Relaxed surfaces of Pd5S (I4/m)

Miller indices refer to the conventional cell with roughly a = 6.5 Å, c = 4.6 Å. A slab's termination, or an adsorbate's site, needn't be the most stable one. Unless it was free, the lattice is the bulk crystal's, which may come from another functional.

A (001) slab (20 Pd and 4 S atoms), relaxed in RPBE:
24
Lattice="6.613 0 0 0 6.613 0 0 0 21.0922" pbc="T T F"
S 3.307 3.307 6.485
Pd 0 0 7.325
Pd 2.637 1.281 7.374
Pd 5.332 2.637 7.374
Pd 1.281 3.976 7.374
Pd 3.976 5.332 7.374
Pd 3.307 3.307 9.325
Pd 4.5 0.715 9.433
Pd 0.715 2.113 9.433
Pd 5.898 4.5 9.433
Pd 2.113 5.898 9.433
S 0 0 9.542
S 3.307 3.307 11.55
Pd 2.592 1.193 11.659
Pd 5.42 2.592 11.659
Pd 1.193 4.021 11.659
Pd 4.021 5.42 11.659
Pd 0 0 11.767
Pd 4.588 0.67 13.718
Pd 0.67 2.025 13.718
Pd 5.943 4.588 13.718
Pd 2.025 5.943 13.718
Pd 3.307 3.307 13.767
S 0 0 14.607

A (001) slab with H added as an adsorbate (1 H, 20 Pd and 4 S atoms), relaxed in RPBE with the first 12 atoms held:
25
Lattice="6.613 0 0 0 6.613 0 0 0 21.0922" pbc="T T F"
S 3.307 3.307 5.235
Pd 0 0 6.075
Pd 2.637 1.281 6.124
Pd 5.332 2.637 6.124
Pd 1.281 3.976 6.124
Pd 3.976 5.332 6.124
Pd 3.307 3.307 8.075
Pd 4.5 0.715 8.183
Pd 0.715 2.113 8.183
Pd 5.898 4.5 8.183
Pd 2.113 5.898 8.183
S 0 0 8.292
S 3.307 3.307 10.3
Pd 2.594 1.192 10.406
Pd 5.419 2.59 10.405
Pd 1.194 4.023 10.405
Pd 4.019 5.421 10.406
Pd 0 0 10.518
Pd 4.597 0.657 12.463
Pd 0.69 2.031 12.5
Pd 3.307 3.307 12.521
Pd 5.923 4.582 12.5
Pd 2.017 5.956 12.463
S 0 0 13.392
H 0 3.307 13.394

A (001) slab with H added as an adsorbate (1 H, 20 Pd and 4 S atoms), relaxed in RPBE with the first 12 atoms held:
25
Lattice="6.613 0 0 0 6.613 0 0 0 21.0922" pbc="T T F"
S 3.307 3.307 5.235
Pd 0 0 6.075
Pd 2.637 1.281 6.124
Pd 5.332 2.637 6.124
Pd 1.281 3.976 6.124
Pd 3.976 5.332 6.124
Pd 3.307 3.307 8.075
Pd 4.5 0.715 8.183
Pd 0.715 2.113 8.183
Pd 5.898 4.5 8.183
Pd 2.113 5.898 8.183
S 0 0 8.292
S 3.307 3.307 10.293
Pd 2.579 1.182 10.394
Pd 5.431 2.579 10.394
Pd 1.182 4.034 10.394
Pd 4.034 5.431 10.394
Pd 0 0 10.546
Pd 4.563 0.703 12.49
Pd 0.703 2.05 12.49
Pd 5.91 4.563 12.49
Pd 2.05 5.91 12.49
Pd 3.307 3.307 12.616
S 0 0 13.269
H 3.307 3.307 14.209
